Relaxed surfaces of Hf2Ir5FeB2 (P4/mbm)

Miller indices refer to the conventional cell with roughly a = 9.2 Å, c = 3.2 Å. A slab's termination, or an adsorbate's site, needn't be the most stable one. Unless it was free, the lattice is the bulk crystal's, which may come from another functional.

A (201) slab (16 B, 8 Fe, 16 Hf and 40 Ir atoms, net moment 32.9 μB), relaxed in r2SCAN:
80
Lattice="9.1097 0 0 0 11.2031 0 0 0 25.6049" pbc="T T F"
Fe 9.06 0.574 7.675
Ir 4.03 8.621 8.009
Ir 0.534 3.002 8.09
B 1.052 5.011 8.288
B 3.568 10.595 8.254
Hf 7.536 4.541 8.505
Hf 6.128 10.167 8.483
Ir 7.128 1.738 8.753
Ir 6.538 7.389 8.774
Ir 4.538 1.198 9.019
Ir 0.02 6.786 9.001
B 8.145 8.667 9.034
B 5.532 3.094 9.139
Ir 1.926 0.437 9.225
Hf 2.895 3.362 9.163
Hf 1.706 8.908 9.185
Ir 2.632 6.079 9.355
Ir 8.461 10.577 9.9
Ir 5.186 5.04 9.957
Fe 4.543 7.561 10.193
Fe 0.002 1.965 10.252
Ir 0.585 4.536 10.448
Ir 3.949 10.149 10.447
B 3.379 1.113 10.789
B 1.168 6.708 10.799
Hf 6.199 0.682 11.112
Ir 7.153 3.469 11.145
Hf 7.459 6.296 11.095
Ir 6.498 9.078 11.16
Ir 4.534 2.913 11.492
Ir 0.016 8.519 11.496
Hf 1.599 10.737 11.837
Ir 1.942 2.369 11.873
Hf 2.942 5.124 11.867
Ir 2.613 7.991 11.891
B 5.634 4.76 12.11
B 8.028 10.346 12.114
Ir 8.47 1.263 12.665
Ir 5.185 6.878 12.676
Fe 9.106 3.79 12.811
Fe 4.551 9.403 12.793
Ir 3.915 0.727 12.94
Ir 0.63 6.314 12.929
B 3.473 2.847 13.491
B 1.079 8.432 13.495
Ir 7.168 5.201 13.714
Hf 7.496 8.069 13.738
Ir 6.496 10.824 13.732
Hf 6.153 2.456 13.768
Ir 4.571 4.674 14.109
Ir 9.089 10.279 14.113
Ir 1.944 4.115 14.445
Hf 1.644 1.308 14.492
Hf 2.904 6.896 14.51
Ir 2.598 9.724 14.46
B 7.934 0.877 14.816
B 5.722 6.485 14.806
Ir 8.504 3.044 15.158
Ir 5.14 8.656 15.157
Fe 4.557 0.025 15.353
Fe 9.098 5.632 15.412
Ir 0.632 8.152 15.648
Ir 3.906 2.616 15.705
Ir 7.187 7.114 16.25
Ir 6.481 1.553 16.38
Hf 6.261 4.285 16.42
Hf 7.45 9.831 16.441
B 0.977 10.098 16.466
Ir 9.093 0.792 16.586
B 3.591 4.526 16.57
Ir 4.574 6.407 16.604
Ir 1.983 5.803 16.831
Ir 2.573 0.252 16.852
Hf 1.574 3.026 17.121
Hf 2.982 8.651 17.1
B 5.607 8.182 17.317
B 8.123 2.598 17.351
Ir 5.089 10.191 17.515
Ir 8.585 4.572 17.596
Fe 4.505 1.416 17.93

A (201) slab (16 B, 8 Fe, 16 Hf and 40 Ir atoms, net moment 32.5 μB), relaxed in r2SCAN with the first 32 atoms held:
80
Lattice="9.1097 0 0 0 11.2031 0 0 0 25.4165" pbc="T T F"
B 3.435 2.885 10.803
B 1.119 8.487 10.803
Hf 6.171 2.482 11.092
Ir 7.156 5.274 11.098
Hf 7.494 8.083 11.092
Ir 6.509 10.875 11.098
Ir 4.555 4.744 11.477
Ir 0 10.346 11.477
Hf 1.616 1.406 11.862
Ir 1.954 4.215 11.856
Hf 2.939 7.007 11.862
Ir 2.601 9.817 11.856
B 7.99 1.002 12.151
B 5.674 6.604 12.151
Ir 8.459 3.156 12.614
Ir 5.206 8.757 12.614
Fe 4.555 0.092 12.802
Fe 0 5.693 12.802
Ir 3.904 2.629 12.991
Ir 0.651 8.231 12.991
B 3.435 4.783 13.454
B 1.119 10.385 13.454
Ir 6.509 1.57 13.749
Hf 6.171 4.379 13.743
Ir 7.156 7.172 13.749
Hf 7.494 9.981 13.743
Ir 0 1.041 14.128
Ir 4.555 6.642 14.128
Ir 2.601 0.511 14.507
Hf 1.616 3.304 14.513
Ir 1.954 6.113 14.507
Hf 2.939 8.905 14.513
Fe 9.07 2.358 7.664
Fe 4.594 7.96 7.664
Ir 0.54 4.791 8.053
Ir 4.014 10.393 8.053
B 3.528 1.209 8.242
B 1.027 6.811 8.242
Hf 6.116 0.755 8.46
Hf 7.548 6.357 8.46
Ir 7.136 3.533 8.725
Ir 6.528 9.135 8.725
Ir 4.537 3.002 8.988
Ir 0.018 8.603 8.988
B 5.548 4.878 9.12
B 8.116 10.48 9.12
Ir 1.926 2.287 9.229
Hf 2.888 5.158 9.17
Ir 2.629 7.889 9.229
Hf 1.667 10.759 9.17
Ir 8.459 1.221 9.912
Ir 5.205 6.823 9.912
Fe 0.005 3.795 10.228
Fe 4.55 9.396 10.228
Ir 3.937 0.762 10.421
Ir 0.618 6.364 10.421
B 7.957 2.84 14.815
B 5.708 8.442 14.815
Ir 8.509 5.027 15.165
Ir 5.155 10.629 15.165
Fe 4.564 2.002 15.442
Fe 9.101 7.603 15.442
Ir 3.91 4.515 15.657
Ir 0.645 10.117 15.657
Ir 6.482 3.48 16.266
Ir 7.182 9.082 16.266
Hf 7.451 0.608 16.429
Hf 6.214 6.209 16.429
B 0.98 0.871 16.468
B 3.575 6.472 16.468
Ir 9.096 2.784 16.615
Ir 4.568 8.386 16.615
Ir 2.565 2.186 16.845
Ir 1.99 7.787 16.845
Hf 1.579 5.023 17.128
Hf 2.975 10.625 17.128
B 8.075 4.556 17.341
B 5.59 10.157 17.341
Ir 5.111 0.918 17.599
Ir 8.553 6.52 17.599

A (100) slab (8 B, 4 Fe, 8 Hf and 20 Ir atoms, net moment 15 μB), relaxed in r2SCAN with the first 20 atoms held:
40
Lattice="3.2605 0 0 0 9.1097 0 0 0 32.7227" pbc="T T F"
B 0 3.435 12.055
Ir 1.63 1.954 12.523
Fe 0 0 13.174
Ir 1.63 4.555 13.174
Ir 1.63 7.156 13.825
B 0 5.674 14.294
Hf 0 2.939 14.79
Ir 1.63 0.651 15.128
Ir 1.63 5.206 15.775
Hf 0 7.494 16.113
B 0 1.119 16.61
Ir 1.63 2.601 17.078
Ir 1.63 0 17.729
Fe 0 4.555 17.729
Ir 1.63 6.509 18.38
B 0 7.99 18.849
Hf 0 1.616 19.345
Ir 1.63 3.904 19.683
Ir 1.63 8.459 20.33
Hf 0 6.171 20.668
B 0 1.354 7.838
Ir 1.63 2.572 8.149
Fe 0 4.603 8.569
Ir 1.63 9.079 8.584
Ir 1.63 6.45 9.378
B 0 7.892 9.499
Hf 0 1.508 10.288
Ir 1.63 3.901 10.57
Ir 1.63 8.461 11.217
Hf 0 6.18 11.547
B 0 3.43 21.209
Ir 1.63 1.95 21.606
Fe 0 0.024 22.293
Ir 1.63 4.52 22.308
Ir 1.63 7.16 22.832
B 0 5.648 23.49
Hf 0 2.873 24.025
Ir 1.63 0.652 24.181
Ir 1.63 5.372 24.855
Hf 0 7.706 25.039

A (111) slab (16 B, 8 Fe, 16 Hf and 40 Ir atoms, net moment 33.2 μB), relaxed in r2SCAN with the first 28 atoms held:
80
Lattice="9.6756 0 0 1.0987 9.613 0 0 0 26.6361" pbc="T T F"
Ir 3.253 0.434 11.447
Ir 6.188 7.989 11.447
B 8.532 1.175 11.864
B 6.424 3.537 11.864
Hf 4.711 5.457 11.864
Hf 1.668 8.868 11.864
Ir 2.028 4.277 12.28
Ir 9.867 6.335 12.28
B 4.244 8.103 12.578
Ir 4.48 2.762 12.695
Ir 8.64 8.944 12.695
Hf 9 3.713 12.896
Fe 2.091 1.866 13.318
Ir 6.929 1.866 13.318
Ir 2.64 6.672 13.318
Fe 7.478 6.672 13.318
Hf 4.858 0.018 13.74
Ir 9.378 0.969 13.941
Ir 6.316 4.401 13.941
B 1.037 5.242 14.058
Ir 5.089 7.009 14.357
Ir 3.253 9.067 14.357
B 7.433 0.194 14.773
B 5.326 2.557 14.773
Hf 3.613 4.477 14.773
Hf 10.245 7.887 14.773
Ir 0.929 3.297 15.189
Ir 8.768 5.355 15.189
Fe 9.51 8.352 7.654
Ir 4.64 8.44 7.788
Hf 6.933 1.896 8.058
B 3.167 7.089 8.325
Ir 1.769 2.792 8.444
Ir 8.369 6.263 8.502
Ir 7.349 9.029 8.618
Ir 4.459 1.45 8.695
Hf 1.679 0.204 8.963
B 9.636 2.127 9.007
B 7.443 4.495 9.013
Hf 5.754 6.398 8.961
Ir 1.308 7.349 9.407
Ir 3.175 5.257 9.482
B 5.323 9.101 9.641
Ir 8.695 0.326 9.694
Ir 5.567 3.751 9.785
Hf 10.061 4.659 9.791
Fe 3.209 2.846 10.414
Ir 8.018 2.823 10.36
Ir 3.712 7.642 10.516
Fe 8.573 7.677 10.464
Hf 5.946 0.973 10.865
Ir 0.787 1.932 11.114
Ir 7.406 5.353 11.105
B 2.1 6.145 11.122
B 3.189 7.15 15.466
Ir 3.4 1.804 15.574
Ir 7.568 7.965 15.563
Hf 7.927 2.765 15.768
Fe 1.012 0.882 16.17
Ir 5.897 0.935 16.167
Ir 1.523 5.685 16.192
Fe 6.4 5.703 16.227
Hf 4.891 8.664 16.734
Ir 5.218 3.453 16.873
Ir 9.364 9.559 16.958
B 9.684 4.333 17.108
Ir 4.023 5.97 17.1
Ir 2.12 8.084 17.229
Hf 2.47 3.57 17.685
Hf 9.185 6.843 17.674
B 4.343 1.794 17.837
Ir 9.564 2.357 17.882
Ir 7.738 4.408 17.873
B 7.573 8.913 17.869
Ir 2.442 0.945 18.219
B 2.314 6.271 18.168
Ir 6.643 7.126 18.26
Hf 6.883 1.844 18.567
Fe 0.197 0.134 18.954
Ir 4.868 0.076 18.976

A (210) slab (12 B, 6 Fe, 12 Hf and 30 Ir atoms, net moment 23.8 μB), relaxed in r2SCAN with the first 20 atoms held:
60
Lattice="3.2605 0 0 0 20.3699 0 0 0 26.4887" pbc="T T F"
Hf 0 12.091 11.574
Hf 0 0.723 12.166
Fe 0 4.074 12.297
Ir 1.63 9.893 12.295
Ir 1.63 14.259 12.297
Ir 1.63 18.624 12.298
Hf 0 7.425 12.428
Hf 0 16.427 13.019
Ir 1.63 2.618 13.753
Ir 1.63 5.53 13.753
B 0 13.758 13.799
B 0 18.868 13.833
Ir 1.63 12.224 14.042
Ir 1.63 0 14.334
Fe 0 10.185 14.334
Ir 1.63 8.146 14.625
B 0 1.502 14.834
B 0 6.612 14.869
Ir 1.63 14.84 14.914
Ir 1.63 17.752 14.915
Hf 0 20.094 7.716
Ir 1.63 1.948 8.177
Hf 0 8.769 8.189
Ir 1.63 6.476 8.259
Fe 0 12.203 8.313
Ir 1.63 17.98 8.298
Hf 0 15.807 8.399
Hf 0 4.131 8.853
B 0 1.587 9.632
Ir 1.63 10.746 9.607
Ir 1.63 13.755 9.632
B 0 6.565 9.73
Ir 1.63 0.003 10.021
Ir 1.63 8.156 10.279
Fe 0 18.335 10.268
Ir 1.63 16.308 10.616
Ir 1.63 2.645 10.821
Ir 1.63 5.51 10.838
B 0 9.633 10.791
B 0 14.763 10.771
Hf 0 3.969 15.697
Ir 1.63 6.114 16.338
Hf 0 12.876 16.262
Ir 1.63 1.754 16.391
Ir 1.63 10.519 16.356
Fe 0 16.303 16.392
Hf 0 19.62 16.451
Hf 0 8.276 17.061
Ir 1.63 14.827 17.807
Ir 1.63 17.727 17.884
Ir 1.63 4.082 18.044
B 0 10.695 18.277
B 0 5.514 18.432
Ir 1.63 12.244 18.434
Fe 0 2.053 18.455
B 0 13.784 18.534
Ir 1.63 20.307 18.536
B 0 18.818 18.698
Ir 1.63 9.469 18.846
Ir 1.63 6.786 18.867
